Relaxed structures from a DFT study of interstitial H in amorphous Ga-Zn oxide (Ga:Zn = 1:5)

They can include metastable forms and reference structures, such as a clean host or a free molecule. Learned potentials proposed many of the starting structures, and made any amorphous part.

A periodic cell (Ga12O78Zn60), relaxed in r2SCAN:
150
Lattice="12.2873 0 0 0 12.2873 0 0 0 12.2873" pbc="T T T"
Zn 11.476 5.778 0.072
O 7.245 8.56 0.066
Zn 8.41 0.701 0.22
O 9.837 6.96 0.325
O 5.022 10.943 0.328
O 1.019 6.319 0.442
Zn 11.152 0.658 0.453
Zn 3.765 9.678 0.665
Zn 2.038 12.043 0.709
O 2.244 3.39 0.787
O 3.492 1.044 1.016
O 4.167 6.076 0.96
O 9.602 1.974 1.13
Zn 8.772 5.427 1.068
O 12.228 8.85 1.166
O 10.603 4.596 1.348
Zn 2.368 5.191 1.336
Zn 9.286 10.34 1.361
O 7.716 11.554 1.398
Zn 5.52 4.738 1.54
O 10.701 11.599 1.728
Zn 1.406 7.689 1.794
Zn 4.806 12.151 1.769
O 7.136 5.902 1.873
Zn 10.682 7.792 1.866
Zn 7.288 7.941 1.947
O 2.98 8.706 1.995
Zn 2.836 2.385 2.35
Zn 12.058 10.358 2.377
O 9.051 8.768 2.496
O 1.352 11.484 2.524
Zn 11.509 3.381 2.64
Zn 4.235 7.22 2.596
O 5.662 8.499 2.734
Zn 8.77 2.528 2.926
O 4.445 3.55 2.863
O 5.856 0.847 3.088
O 2.387 6.276 3.082
Ga 7.348 12.02 3.211
O 0.825 4.124 3.317
Zn 2.487 10.067 3.336
O 7.175 3.524 3.447
O 4.155 11.061 3.476
O 11.137 6.959 3.588
Zn 10.386 12.167 3.644
O 11.55 1.513 3.737
O 8.695 0.775 3.807
Ga 5.704 2.541 3.833
Zn 6.93 5.472 3.847
Zn 0.909 0.478 3.955
O 10.077 3.664 4.01
Zn 3.525 4.921 4.042
Zn 9.904 5.545 4.046
Zn 0.606 6.005 3.963
Ga 5.323 9.697 4.041
O 2.531 1.564 4.067
O 11.052 10.328 4.139
O 5.102 6.026 4.259
Zn 9.811 8.758 4.288
O 6.969 10.541 4.265
O 1.437 8.976 4.486
O 8.367 6.454 4.645
Zn 3.9 0.3 4.729
Zn 1.326 3.055 4.835
Ga 10.657 2.409 5.331
Zn 0.285 10.146 5.415
O 4.538 8.853 5.499
O 5.096 2.026 5.566
O 2.828 4.091 5.651
O 0.633 6.289 5.883
Zn 4.95 6.962 5.936
O 0.947 12.068 5.85
Zn 2.387 8.283 5.975
Zn 7.565 10.265 6.083
O 10.323 0.635 6.163
O 12.239 2.848 6.15
O 9.07 8.864 6.151
O 8.996 2.841 6.393
O 4.233 11.643 6.434
Zn 8.179 6.922 6.489
O 7.446 12.137 6.636
Ga 3.858 2.918 6.667
Zn 11.34 6.405 6.742
Zn 1.95 5.345 6.946
Ga 11.804 0.019 7.031
Zn 5.685 0.514 6.98
Ga 8.706 1.089 7.01
O 3.216 6.86 7.051
O 6.402 6.639 7.202
Zn 4.495 9.834 7.246
O 11.634 10.456 7.153
Zn 2.416 11.734 7.235
O 2.115 9.696 7.346
O 9.664 5.844 7.412
O 2.733 1.683 7.469
Ga 10.204 9.376 7.524
O 6.548 9.473 7.59
Zn 0.908 2.434 7.781
Ga 9.122 4.039 7.819
O 11.342 7.993 8.027
O 4.412 3.966 8.062
Zn 5.933 5.034 8.283
O 1.294 4.251 8.458
Zn 0.601 9.313 8.546
O 12.126 0.905 8.63
O 8.596 1.189 8.841
O 10.51 3.395 8.771
O 7.624 4.281 8.841
Zn 6.01 7.875 8.771
O 5.515 0.96 8.85
Zn 3.138 7.463 8.913
Zn 7.448 10.333 8.941
O 9.387 10.298 8.863
O 4.361 8.994 9.096
Zn 3.626 1.149 9.258
Zn 10.45 6.841 9.318
O 2.514 11.799 9.271
Zn 3.022 4.13 9.451
Zn 11.982 4.265 9.595
Zn 10.415 1.683 9.663
Ga 7.06 0.737 9.819
O 8.741 7.414 9.916
O 5.962 6.32 9.984
O 1.609 8.417 10.034
Zn 3.038 10.087 10.063
Zn 0.795 12.186 10.126
Zn 7.848 5.709 10.181
O 3.07 5.936 10.202
O 12.029 10.469 10.17
O 11.781 6.02 10.408
Ga 10.215 10.871 10.429
O 2.848 2.472 10.476
O 7.288 11.292 10.495
Zn 1.36 6.636 10.831
O 10.04 0.311 11.087
O 11.701 3.034 11.126
O 7.081 1.566 11.441
Zn 6.991 3.415 11.362
Zn 4.681 5.889 11.38
O 8.524 4.499 11.616
Ga 8.847 8.168 11.591
Zn 1.178 2.534 11.696
Zn 0.578 9.438 11.651
O 9.748 9.755 11.801
O 2.273 10.405 11.885
O 0.645 0.642 11.959
O 5.289 3.943 11.993
Zn 3.924 2.581 12.125
Zn 10.092 3.358 12.118
Zn 6.748 10.415 12.155

A periodic cell (Ga12O78Zn60), relaxed in r2SCAN:
150
Lattice="12.2873 0 0 0 12.2873 0 0 0 12.2873" pbc="T T T"
O 7.241 8.638 0.061
O 9.788 6.949 0.253
Zn 11.295 0.541 0.389
Zn 8.55 0.889 0.442
O 0.867 6.175 0.399
O 5.053 10.944 0.472
O 2.372 3.493 0.622
Zn 2.1 12.025 0.629
Zn 3.805 9.641 0.696
O 4.198 6.239 0.894
O 3.486 1.07 0.967
O 10.067 1.966 1.051
Zn 8.666 5.451 1.102
O 0.046 8.808 1.108
Zn 9.238 10.353 1.331
Zn 5.369 4.779 1.437
Zn 1.58 7.521 1.539
O 7.776 11.699 1.47
Zn 1.499 4.816 1.68
O 10.428 4.753 1.68
Zn 10.723 7.818 1.719
O 10.7 11.556 1.7
Zn 4.737 12.198 1.842
O 7.021 5.925 1.872
Zn 7.317 7.966 1.916
O 3.011 8.627 2.026
Zn 2.694 2.39 2.246
Zn 12.055 10.306 2.322
O 9.068 8.772 2.435
O 1.375 11.415 2.447
Zn 11.164 2.953 2.479
Zn 4.413 7.247 2.49
O 5.74 8.603 2.742
O 0.776 3.399 2.842
O 4.344 3.608 2.806
O 5.807 0.912 3.119
O 2.05 6.136 3.089
Zn 2.434 9.987 3.294
Ga 7.329 12.143 3.262
O 11.13 7.154 3.546
O 4.075 11.04 3.531
Zn 10.299 12.077 3.604
Zn 10.109 5.465 3.668
O 11.582 1.24 3.774
Ga 5.499 2.595 3.847
O 6.968 3.633 3.831
Zn 6.888 5.591 3.841
Zn 1.034 0.403 3.916
Zn 3.467 5.05 3.928
O 2.623 1.508 4.027
O 8.67 0.784 4.058
Ga 5.311 9.744 4.056
O 11.096 10.286 4.107
O 5.023 6.174 4.178
Zn 0.683 6.984 4.195
Zn 9.886 8.653 4.225
O 10.198 3.558 4.26
O 6.907 10.662 4.308
Zn 8.438 2.727 4.519
O 8.543 6.286 4.536
O 1.442 8.853 4.547
Zn 1.442 3.124 4.626
Zn 3.925 0.279 4.796
Ga 11.063 2.254 5.254
Zn 0.291 10.125 5.447
O 4.567 8.873 5.539
O 5.065 1.981 5.608
O 2.86 4.127 5.565
O 0.453 6.128 5.896
O 0.966 12.039 5.856
Zn 4.936 6.932 5.954
Zn 7.594 10.185 6.025
O 0.24 2.835 6.093
Zn 2.582 8.446 6.071
O 9.05 8.796 6.069
Zn 8.204 6.776 6.348
O 10.373 0.869 6.361
O 8.449 2.822 6.546
O 4.295 11.629 6.511
Ga 3.836 2.943 6.642
Zn 11.188 6.211 6.785
Zn 1.897 5.33 6.879
O 7.469 11.974 6.885
O 3.187 6.842 7.018
Zn 5.712 0.562 7.057
Ga 8.656 1.057 7.082
O 6.438 6.563 7.138
O 11.516 10.472 7.085
Ga 11.837 12.275 7.056
Zn 2.444 11.709 7.25
O 1.926 9.744 7.323
Zn 4.701 9.879 7.281
O 2.797 1.654 7.468
O 9.526 5.719 7.52
Ga 10.139 9.34 7.466
O 6.637 9.41 7.596
Zn 1.01 2.404 7.805
Ga 8.959 3.929 7.967
O 4.373 4.015 8.018
O 11.266 7.956 7.952
Zn 5.904 5.048 8.316
O 1.262 4.252 8.44
O 12.192 0.898 8.635
Zn 0.525 9.204 8.557
O 10.454 3.321 8.825
Zn 6.132 7.883 8.75
O 9.408 10.28 8.849
Zn 7.495 10.558 8.795
O 5.58 1.051 8.926
O 8.592 1.171 8.906
Zn 3.167 7.413 8.902
O 4.364 8.968 9.016
O 7.503 4.193 9.091
Zn 3.672 1.138 9.265
Zn 10.339 6.886 9.292
O 2.593 11.769 9.266
Zn 3.003 4.124 9.434
Zn 10.41 1.562 9.587
Zn 11.936 4.314 9.551
Ga 7.089 0.765 9.95
O 5.928 6.364 9.949
O 8.635 7.482 9.88
O 1.615 8.357 10.023
Zn 3.053 10.028 10.021
O 12.083 10.429 10.129
Zn 0.866 12.148 10.086
O 3.037 5.92 10.169
Zn 7.801 5.789 10.274
O 11.705 6.1 10.31
O 2.848 2.459 10.416
Ga 10.271 10.835 10.395
O 7.22 11.293 10.474
Zn 1.304 6.541 10.805
O 10.168 0.278 11.028
Zn 6.979 3.465 11.076
O 11.819 3.561 11.383
Zn 4.625 5.943 11.359
O 7.287 1.657 11.526
O 8.53 4.531 11.644
Ga 8.82 8.212 11.563
Zn 0.64 9.383 11.607
Zn 1.197 2.611 11.667
O 9.772 9.763 11.786
O 0.735 0.692 11.863
O 5.326 3.982 11.882
O 2.347 10.352 11.864
Zn 3.951 2.639 12.066
Zn 10.034 3.394 12.072
Zn 6.754 10.499 12.163
Zn 11.335 5.628 12.268

A periodic cell (Ga12HO78Zn60, charge +1), relaxed in r2SCAN:
151
Lattice="12.2873 0 0 0 12.2873 0 0 0 12.2873" pbc="T T T"
Zn 11.467 5.595 0.04
O 7.26 8.622 0.073
O 9.834 6.943 0.237
O 0.981 6.315 0.29
Zn 11.285 0.568 0.38
Zn 8.537 0.912 0.426
O 5.027 10.921 0.469
Zn 2.101 12.041 0.617
O 2.37 3.463 0.669
Zn 3.769 9.632 0.704
O 4.197 6.118 0.911
O 3.501 1.071 0.971
O 10.057 2.018 0.994
Zn 2.432 5.279 1.075
Zn 8.718 5.461 1.084
O 12.268 8.871 1.102
Zn 9.242 10.396 1.334
Zn 5.523 4.707 1.445
O 7.757 11.725 1.465
Zn 1.395 7.619 1.639
O 10.476 4.803 1.711
Zn 10.682 7.83 1.727
O 10.694 11.607 1.713
Zn 4.75 12.184 1.836
O 7.054 5.925 1.859
Zn 7.349 7.98 1.933
O 2.994 8.561 2.008
Zn 2.749 2.419 2.264
Zn 12.039 10.353 2.345
O 9.076 8.815 2.449
O 1.398 11.406 2.432
Zn 11.079 2.993 2.462
Zn 4.414 7.239 2.497
O 5.733 8.592 2.702
O 4.37 3.618 2.798
H 0.924 4.43 2.869
O 0.729 3.483 3.011
O 1.994 6.008 2.998
O 5.773 0.893 3.171
Zn 2.454 9.969 3.277
Ga 7.334 12.156 3.273
O 4.086 11.017 3.509
O 11.142 7.199 3.552
Zn 10.317 12.131 3.622
O 11.612 1.314 3.728
Zn 10.11 5.515 3.681
O 6.972 3.649 3.784
Zn 6.892 5.609 3.842
Zn 1.023 0.373 3.894
Ga 5.512 2.605 3.861
Zn 3.449 5.038 3.936
O 8.682 0.844 3.992
O 2.619 1.502 3.994
Ga 5.342 9.736 4.033
O 11.14 10.345 4.142
O 5.006 6.172 4.155
Zn 0.7 6.965 4.176
Zn 9.918 8.731 4.235
O 10.192 3.601 4.26
O 6.946 10.631 4.265
Zn 8.438 2.767 4.521
O 8.532 6.307 4.534
O 1.457 8.822 4.504
Zn 3.973 0.282 4.749
Zn 1.52 2.999 4.761
Ga 11.077 2.303 5.232
O 4.596 8.877 5.524
Zn 0.358 10.126 5.497
O 5.06 2.015 5.611
O 2.888 4.136 5.588
O 0.958 12.095 5.836
O 0.461 6.108 5.865
Zn 4.948 6.936 5.935
Zn 2.613 8.449 6.04
Zn 7.613 10.257 6.035
O 0.227 2.839 6.143
O 9.048 8.835 6.06
O 10.367 0.905 6.308
Zn 8.223 6.822 6.344
O 8.466 2.877 6.543
O 4.283 11.65 6.482
Ga 3.866 2.965 6.681
O 7.441 12.089 6.676
Zn 11.206 6.258 6.772
Zn 1.894 5.343 6.88
Ga 11.824 0.038 7.028
Zn 5.71 0.572 7.046
Ga 8.646 1.093 7.033
O 3.198 6.849 7.004
O 6.446 6.581 7.125
O 11.5 10.527 7.099
O 1.852 9.787 7.184
Zn 4.728 9.918 7.247
Zn 2.441 11.747 7.218
O 2.795 1.685 7.48
O 9.542 5.753 7.517
Ga 10.135 9.377 7.455
O 6.655 9.443 7.593
Zn 1.008 2.423 7.856
O 11.271 7.988 7.92
Ga 8.979 3.969 7.964
O 4.393 4.03 8.058
Zn 5.932 5.061 8.298
O 1.266 4.282 8.456
Zn 0.518 9.271 8.509
O 12.172 0.921 8.63
Zn 6.101 7.882 8.712
O 5.568 1.012 8.925
O 8.584 1.114 8.86
O 10.423 3.343 8.901
Zn 3.188 7.426 8.88
O 9.394 10.265 8.868
O 4.364 8.999 8.972
Zn 7.477 10.347 8.975
O 7.515 4.214 9.086
O 2.571 11.774 9.24
Zn 3.664 1.139 9.268
Zn 10.339 6.932 9.276
Zn 3.002 4.152 9.445
Zn 10.378 1.54 9.553
Zn 11.929 4.351 9.554
Ga 7.093 0.718 9.924
O 5.951 6.381 9.941
O 8.637 7.519 9.881
O 1.643 8.433 9.93
Zn 3.055 10.049 10.015
O 12.075 10.45 10.124
Zn 0.85 12.168 10.074
O 3.048 5.953 10.192
Zn 7.831 5.815 10.271
O 11.698 6.138 10.293
O 2.845 2.478 10.425
Ga 10.263 10.846 10.4
O 7.232 11.271 10.534
Zn 1.264 6.653 10.674
O 10.158 0.29 11.024
Zn 6.991 3.454 11.008
Zn 4.683 5.89 11.315
O 11.859 3.657 11.425
O 7.284 1.652 11.48
O 8.516 4.539 11.638
Ga 8.849 8.215 11.579
Zn 0.617 9.424 11.599
Zn 1.191 2.633 11.669
O 9.778 9.78 11.801
O 0.734 0.719 11.858
O 5.343 3.965 11.881
O 2.333 10.358 11.86
Zn 10.034 3.409 11.966
Zn 3.972 2.594 12.055
Zn 6.755 10.485 12.233

A periodic cell (Ga12HO78Zn60, charge +1), relaxed in HSE06:
151
Lattice="12.2873 0 0 0 12.2873 0 0 0 12.2873" pbc="T T T"
Zn 11.478 5.602 0.033
O 7.27 8.635 0.075
O 9.84 6.951 0.238
O 0.99 6.318 0.288
Zn 11.264 0.566 0.361
Zn 8.503 0.941 0.472
O 5.036 10.901 0.504
Zn 2.096 12.044 0.613
O 2.368 3.458 0.678
Zn 3.762 9.621 0.69
O 4.195 6.118 0.912
O 3.505 1.066 0.969
O 10.049 2.015 1.003
Zn 2.43 5.274 1.083
Zn 8.714 5.474 1.067
O 12.273 8.871 1.104
Zn 9.234 10.402 1.324
Zn 5.521 4.714 1.443
O 7.755 11.733 1.48
Zn 1.397 7.617 1.64
O 10.464 4.802 1.704
Zn 10.682 7.839 1.73
O 10.691 11.605 1.704
Zn 4.746 12.183 1.845
O 7.055 5.928 1.862
Zn 7.342 7.992 1.932
O 2.995 8.561 2.007
Zn 2.769 2.412 2.264
Zn 12.038 10.361 2.338
O 9.078 8.823 2.445
O 1.401 11.4 2.433
Zn 11.081 3.007 2.471
Zn 4.408 7.238 2.503
O 5.734 8.578 2.731
O 4.375 3.615 2.804
H 0.935 4.441 2.888
O 0.731 3.499 3.02
O 1.989 6.01 2.999
O 5.776 0.893 3.175
Zn 2.456 9.962 3.273
Ga 7.328 12.154 3.283
O 4.085 11.014 3.522
O 11.138 7.197 3.551
Zn 10.319 12.141 3.604
O 11.617 1.315 3.726
Zn 10.101 5.513 3.681
O 6.97 3.638 3.784
Zn 6.887 5.598 3.838
Zn 1.026 0.37 3.892
Ga 5.512 2.601 3.862
Zn 3.447 5.034 3.938
O 8.675 0.834 4.004
O 2.62 1.496 3.994
Ga 5.336 9.736 4.037
O 11.14 10.352 4.135
O 4.999 6.165 4.161
Zn 0.692 6.961 4.193
Zn 9.925 8.74 4.226
O 10.191 3.591 4.266
O 6.931 10.637 4.273
Zn 8.436 2.767 4.531
O 8.524 6.289 4.543
O 1.454 8.821 4.508
Zn 3.976 0.281 4.758
Zn 1.52 2.993 4.759
Ga 11.077 2.294 5.227
O 4.591 8.879 5.526
Zn 0.355 10.128 5.49
O 5.063 2.02 5.611
O 2.887 4.128 5.585
O 0.962 12.086 5.835
O 0.447 6.087 5.866
Zn 4.936 6.937 5.937
Zn 2.612 8.46 6.044
Zn 7.611 10.248 6.03
O 0.226 2.816 6.134
O 9.057 8.84 6.057
O 10.368 0.906 6.311
Zn 8.219 6.808 6.348
O 4.287 11.653 6.493
O 8.465 2.868 6.552
Ga 3.87 2.967 6.676
O 7.447 12.076 6.708
Zn 11.204 6.27 6.786
Zn 1.889 5.336 6.873
Ga 11.825 0.033 7.015
Ga 8.649 1.088 7.035
O 3.184 6.851 7.002
Zn 5.712 0.576 7.054
O 6.437 6.583 7.122
O 11.499 10.527 7.089
O 1.854 9.785 7.199
Zn 4.741 9.915 7.247
Zn 2.443 11.738 7.223
Ga 10.141 9.38 7.447
O 2.805 1.691 7.475
O 9.54 5.746 7.522
O 6.66 9.444 7.597
Zn 1.015 2.419 7.841
O 11.267 7.993 7.92
O 4.396 4.036 8.043
Ga 8.979 3.965 7.966
Zn 5.936 5.064 8.299
O 1.258 4.274 8.454
Zn 0.517 9.267 8.514
O 12.179 0.911 8.612
Zn 6.1 7.884 8.71
O 5.572 1.036 8.928
O 8.58 1.11 8.858
O 10.421 3.339 8.895
Zn 3.187 7.426 8.878
O 9.414 10.264 8.864
Zn 7.508 10.401 8.932
O 4.365 8.993 8.972
O 7.518 4.215 9.084
O 2.57 11.781 9.242
Zn 3.663 1.144 9.262
Zn 10.348 6.941 9.283
Zn 2.999 4.147 9.425
Zn 10.384 1.528 9.523
Zn 11.92 4.343 9.56
Ga 7.091 0.733 9.925
O 5.954 6.382 9.942
O 8.652 7.516 9.898
O 1.644 8.426 9.935
Zn 3.049 10.051 9.997
O 12.083 10.443 10.125
Zn 0.844 12.17 10.072
O 3.053 5.945 10.184
Zn 7.83 5.818 10.261
O 11.708 6.135 10.284
O 2.846 2.482 10.425
Ga 10.278 10.841 10.395
O 7.19 11.283 10.506
Zn 1.274 6.641 10.673
O 10.181 0.283 10.996
Zn 6.994 3.46 11.014
Zn 4.679 5.881 11.311
O 11.854 3.661 11.434
O 7.292 1.66 11.48
O 8.517 4.544 11.634
Ga 8.854 8.22 11.585
Zn 0.632 9.422 11.599
Zn 1.189 2.632 11.677
O 9.77 9.788 11.79
O 0.729 0.72 11.859
O 5.345 3.965 11.887
O 2.343 10.359 11.853
Zn 10.034 3.418 11.996
Zn 3.963 2.599 12.053
Zn 6.741 10.489 12.2

A periodic cell (Ga12O78Zn60), relaxed in HSE06:
150
Lattice="12.2873 0 0 0 12.2873 0 0 0 12.2873" pbc="T T T"
O 7.258 8.646 0.061
O 9.803 6.951 0.251
Zn 11.264 0.541 0.36
O 0.87 6.179 0.399
Zn 8.495 0.928 0.516
O 5.063 10.918 0.508
O 2.365 3.489 0.631
Zn 2.092 12.034 0.624
Zn 3.79 9.634 0.683
O 4.225 6.257 0.892
O 3.488 1.066 0.969
O 10.05 1.963 1.056
Zn 8.668 5.461 1.085
O 0.053 8.809 1.11
Zn 9.222 10.36 1.318
Zn 5.374 4.786 1.435
O 7.768 11.707 1.501
Zn 1.578 7.515 1.556
O 10.42 4.75 1.68
Zn 1.488 4.813 1.682
Zn 10.728 7.82 1.722
O 10.691 11.558 1.683
Zn 4.736 12.198 1.847
O 7.032 5.929 1.877
Zn 7.314 7.973 1.914
O 3.015 8.626 2.03
Zn 2.703 2.389 2.249
Zn 12.05 10.321 2.305
O 9.073 8.776 2.423
O 1.378 11.407 2.449
Zn 11.16 2.96 2.49
Zn 4.421 7.256 2.494
O 0.777 3.389 2.843
O 4.346 3.609 2.81
O 5.753 8.594 2.777
O 5.804 0.912 3.13
O 2.036 6.134 3.088
Zn 2.437 9.98 3.294
Ga 7.318 12.142 3.287
O 11.126 7.151 3.549
O 4.074 11.036 3.542
Zn 10.294 12.088 3.58
Zn 10.102 5.461 3.669
O 11.583 1.234 3.776
Ga 5.494 2.596 3.846
O 6.964 3.622 3.825
Zn 6.883 5.582 3.838
Zn 1.038 0.402 3.912
Zn 3.463 5.052 3.926
O 2.626 1.502 4.029
O 8.664 0.782 4.065
Ga 5.306 9.746 4.066
O 11.085 10.292 4.089
O 5.017 6.169 4.184
Zn 0.677 6.982 4.212
Zn 9.884 8.658 4.213
O 10.198 3.546 4.268
O 6.893 10.667 4.325
Zn 8.434 2.732 4.53
O 8.537 6.264 4.547
Zn 1.444 3.113 4.627
O 1.438 8.856 4.561
Zn 3.935 0.28 4.802
Ga 11.062 2.242 5.251
Zn 0.268 10.134 5.417
O 4.561 8.879 5.546
O 5.068 1.99 5.607
O 2.86 4.122 5.559
O 0.44 6.102 5.893
O 0.97 12.024 5.852
Zn 4.922 6.935 5.956
Zn 7.59 10.173 6.028
O 0.238 2.812 6.083
Zn 2.58 8.468 6.087
O 9.059 8.801 6.064
O 10.374 0.866 6.366
Zn 8.2 6.76 6.354
O 4.3 11.633 6.522
O 8.451 2.817 6.555
Ga 3.84 2.949 6.635
Zn 11.187 6.22 6.795
Zn 1.894 5.327 6.871
O 7.473 11.974 6.896
O 3.172 6.846 7.019
Ga 11.84 12.266 7.042
Zn 5.71 0.57 7.069
Ga 8.658 1.056 7.081
O 6.43 6.568 7.135
O 11.521 10.466 7.069
Zn 4.716 9.879 7.288
Zn 2.448 11.703 7.257
O 1.954 9.742 7.37
O 2.809 1.662 7.463
O 9.525 5.713 7.525
Ga 10.147 9.341 7.455
O 6.645 9.418 7.608
Zn 1.018 2.4 7.79
O 11.265 7.958 7.948
Ga 8.96 3.927 7.972
O 4.378 4.021 8.003
Zn 5.909 5.052 8.317
O 1.255 4.243 8.437
O 12.202 0.886 8.612
Zn 0.526 9.199 8.565
O 10.451 3.315 8.82
Zn 6.131 7.888 8.751
O 9.427 10.275 8.841
Zn 7.53 10.61 8.756
O 5.584 1.069 8.934
O 8.585 1.162 8.901
Zn 3.166 7.415 8.902
O 4.371 8.961 9.024
O 7.506 4.192 9.089
Zn 3.671 1.147 9.262
Zn 10.348 6.894 9.294
O 2.591 11.784 9.272
Zn 3.002 4.122 9.412
Zn 10.417 1.543 9.547
Zn 11.93 4.304 9.555
O 5.935 6.364 9.948
O 8.653 7.476 9.898
Ga 7.088 0.772 9.956
O 1.617 8.35 10.033
Zn 3.042 10.033 9.996
O 12.093 10.419 10.127
Zn 0.858 12.15 10.085
O 3.042 5.914 10.163
Zn 7.802 5.791 10.266
O 11.717 6.096 10.293
O 2.847 2.468 10.417
Ga 10.287 10.824 10.386
O 7.187 11.297 10.448
Zn 1.314 6.531 10.806
O 10.2 0.267 10.984
Zn 6.979 3.468 11.081
O 11.814 3.576 11.399
Zn 4.624 5.933 11.354
O 7.292 1.66 11.528
O 8.529 4.533 11.641
Ga 8.833 8.213 11.57
Zn 0.656 9.38 11.606
Zn 1.194 2.613 11.671
O 9.769 9.768 11.775
O 0.726 0.696 11.864
O 5.329 3.979 11.89
O 2.354 10.359 11.855
Zn 3.939 2.648 12.066
Zn 10.032 3.399 12.093
Zn 6.731 10.489 12.122
Zn 11.346 5.63 12.253

A periodic cell (Ga12HO78Zn60, charge -1), relaxed in r2SCAN:
151
Lattice="12.2873 0 0 0 12.2873 0 0 0 12.2873" pbc="T T T"
O 7.324 8.66 0.048
O 0.891 6.3 0.32
Zn 11.353 0.511 0.353
Zn 8.669 0.9 0.375
O 9.794 6.869 0.423
O 2.176 3.468 0.5
H 11.441 4.402 0.524
O 5.101 10.941 0.495
Zn 2.127 11.998 0.671
Zn 3.85 9.644 0.762
O 10.192 2.002 0.924
O 4.172 6.312 0.881
O 3.473 1.107 0.96
Zn 8.655 5.244 1.22
O 0.061 8.813 1.179
Zn 9.268 10.372 1.324
Zn 5.345 4.839 1.435
O 7.832 11.744 1.467
Zn 1.327 4.829 1.578
Zn 1.599 7.528 1.614
O 10.711 11.604 1.72
O 6.982 5.961 1.847
Zn 10.731 7.837 1.83
Zn 4.761 12.251 1.807
Zn 7.362 7.971 1.91
O 3.035 8.652 2.104
Zn 2.609 2.428 2.185
Zn 12.033 10.328 2.351
Zn 11.095 2.955 2.462
O 9.784 4.382 2.468
Zn 4.489 7.318 2.474
O 9.072 8.822 2.46
O 1.359 11.435 2.491
O 4.297 3.643 2.749
O 5.802 8.682 2.749
O 0.717 3.418 2.813
O 5.839 0.994 3.029
O 1.879 6.107 3.078
Ga 7.358 12.239 3.238
Zn 2.415 10.005 3.351
O 4.068 11.084 3.531
O 11.053 7.183 3.648
Zn 10.266 12.143 3.602
O 11.498 1.371 3.787
Ga 5.481 2.647 3.796
Zn 3.386 5.106 3.845
Zn 6.826 5.662 3.827
Zn 0.978 0.468 3.921
O 6.924 3.715 3.903
Zn 9.918 5.568 3.929
O 8.674 0.923 4.04
O 2.592 1.54 3.972
O 4.937 6.227 4.143
Ga 5.338 9.818 4.064
O 11.038 10.348 4.11
Zn 0.558 6.876 4.346
Zn 9.815 8.685 4.285
O 6.902 10.794 4.353
Zn 8.429 2.872 4.639
Zn 1.45 3.179 4.583
O 8.356 6.526 4.577
O 1.385 8.816 4.572
Zn 3.892 0.323 4.792
O 10.15 3.811 5.1
Ga 11.078 2.257 5.367
Zn 0.227 10.112 5.412
O 5.045 1.972 5.537
O 2.888 4.153 5.522
O 4.572 8.911 5.527
O 0.989 12.014 5.809
O 0.252 5.821 5.919
Zn 4.897 6.949 5.939
Zn 7.62 10.242 6.048
O 0.378 2.675 6.081
Zn 2.586 8.528 6.065
O 9.048 8.871 6.13
O 10.366 0.854 6.396
Zn 8.161 6.896 6.432
O 4.354 11.65 6.499
O 8.096 2.729 6.637
Ga 3.866 2.971 6.596
Zn 11.051 4.903 6.59
Zn 1.857 5.351 6.831
Zn 5.764 0.616 7.024
O 3.118 6.871 6.973
O 7.522 11.969 7.027
Ga 11.874 12.268 7.032
O 11.526 10.492 7.057
Ga 8.69 1.072 7.179
O 6.353 6.59 7.168
Zn 4.737 9.901 7.287
Zn 2.497 11.714 7.25
O 2.908 1.623 7.448
O 1.997 9.776 7.393
O 9.367 5.721 7.475
Ga 10.189 9.335 7.519
O 6.654 9.414 7.615
Zn 1.131 2.34 7.818
Ga 8.806 3.912 7.911
O 4.435 4.015 7.975
O 11.351 8.054 8.046
O 10.603 3.495 8.093
O 1.365 4.204 8.385
Zn 5.933 5.068 8.37
O 12.282 0.848 8.609
Zn 0.562 9.181 8.584
Zn 6.118 7.892 8.771
Zn 7.521 10.575 8.805
O 5.698 1.088 8.909
Zn 3.163 7.43 8.855
O 9.432 10.298 8.883
O 8.761 1.335 9
Zn 10.392 6.716 8.972
O 4.386 8.959 9.018
O 7.495 4.164 9.184
Zn 3.796 1.122 9.254
Zn 11.935 4.247 9.318
O 2.693 11.77 9.287
Zn 3.077 4.117 9.391
Zn 10.609 1.541 9.648
O 8.825 7.373 9.946
Ga 7.197 0.816 9.963
O 6.006 6.386 9.999
Zn 3.086 10.01 10.05
O 3.108 5.914 10.115
O 1.675 8.35 10.051
Zn 0.94 12.08 10.069
O 11.756 5.971 10.174
O 12.14 10.409 10.172
Zn 7.879 5.764 10.324
O 2.907 2.442 10.362
Ga 10.313 10.761 10.436
O 7.259 11.334 10.477
O 11.668 2.851 10.666
Zn 1.36 6.505 10.728
O 10.139 0.176 11.083
Zn 7.003 3.472 11.198
Zn 4.655 5.995 11.357
Zn 1.16 2.51 11.456
O 7.283 1.651 11.574
Ga 8.911 8.134 11.605
O 8.613 4.484 11.691
Zn 0.679 9.353 11.659
O 0.798 0.601 11.848
O 9.896 9.662 11.841
O 5.303 4.007 11.905
O 2.395 10.319 11.908
Zn 10.295 3.478 11.967
Zn 3.89 2.696 12.065
Zn 11.321 5.858 12.072
Zn 6.813 10.526 12.169
